Relaxed structures: Si/Ge0.9375Sn0.0625 on Ge(001)

Each layer is strained to the substrate's lattice, and an alloy is one quasirandom cell.

A superlattice of the two layers (Ge46Si48Sn2), relaxed in r2SCAN:
96
Lattice="7.9903 0 0 0 7.9903 0 0 0 33.0601" pbc="T T T"
Si 3.998 3.997 0.642
Si -0.001 4.006 0.66
Si 4.001 7.989 0.65
Si 7.986 7.98 0.669
Si 2.002 4 1.964
Si 5.99 4 1.967
Si 2.002 7.986 1.967
Si 5.989 7.986 1.975
Si 2 1.999 3.282
Si 5.992 1.999 3.286
Si 2.003 5.992 3.29
Si 5.989 5.991 3.294
Si 0.001 1.998 4.603
Si 3.995 1.999 4.605
Si 0.001 5.992 4.605
Si 3.995 5.992 4.613
Si 0.001 0.001 5.923
Si 3.996 0.002 5.927
Si 0.001 3.995 5.924
Si 3.995 3.994 5.928
Si 1.998 0.001 7.244
Si 5.994 0.001 7.244
Si 1.998 3.994 7.244
Si 5.994 3.994 7.244
Si 1.997 1.998 8.563
Si 5.994 1.998 8.564
Si 1.998 5.992 8.562
Si 5.993 5.992 8.563
Si 0.001 1.998 9.881
Si 3.995 1.998 9.881
Si 0.001 5.992 9.881
Si 3.995 5.992 9.881
Si 0.002 0 11.198
Si 3.994 0 11.199
Si 0.001 3.995 11.201
Si 3.995 3.995 11.202
Si 1.997 0 12.52
Si 5.994 0 12.512
Si 1.997 3.994 12.523
Si 5.994 3.994 12.52
Si 1.997 1.996 13.844
Si 5.993 1.993 13.836
Si 1.996 5.994 13.84
Si 5.994 5.997 13.832
Si 3.999 5.997 15.144
Si 3.999 1.993 15.152
Si 7.986 1.993 15.156
Si 7.986 5.996 15.153
Ge 4.006 4 16.502
Ge 7.978 3.996 16.511
Ge 3.996 7.985 16.52
Ge 7.989 7.988 16.53
Ge 2.002 4 17.903
Ge 5.987 3.999 17.953
Ge 2.002 7.984 17.953
Ge 5.987 7.985 17.957
Ge 2.01 2.024 19.331
Ge 5.98 1.999 19.371
Ge 1.997 5.964 19.352
Ge 5.99 5.991 19.39
Ge 0.019 2.018 20.742
Ge 3.974 2.016 20.795
Ge 0.017 5.971 20.795
Ge 3.974 5.972 20.8
Ge 0.081 0.027 22.138
Ge 3.905 0 22.181
Ge 0.001 3.965 22.226
Ge 3.993 3.992 22.266
Ge 1.972 0.024 23.661
Sn 6.007 0.018 23.679
Ge 1.977 3.977 23.675
Ge 6.012 3.967 23.684
Ge 1.994 2.001 25.144
Ge 6.088 5.897 25.144
Ge 1.913 5.997 25.052
Ge 5.989 2.083 25.234
Ge 0.018 2.018 26.613
Ge 3.972 2.023 26.626
Ge 0.028 5.973 26.603
Sn 3.976 5.978 26.609
Ge 0.003 0.002 28.022
Ge 3.996 0.09 28.106
Ge 3.968 3.914 28.15
Ge 0.03 3.995 28.061
Ge 1.98 0.021 29.492
Ge 6.014 0.021 29.487
Ge 1.977 3.975 29.545
Ge 6.014 3.978 29.492
Ge 6.021 1.998 30.933
Ge 1.997 6.005 30.914
Ge 5.995 5.995 30.896
Ge 1.971 1.985 30.955
Ge 4.001 1.993 32.339
Ge 4 5.998 32.334
Ge 7.987 5.999 32.339
Ge 7.986 1.993 32.389
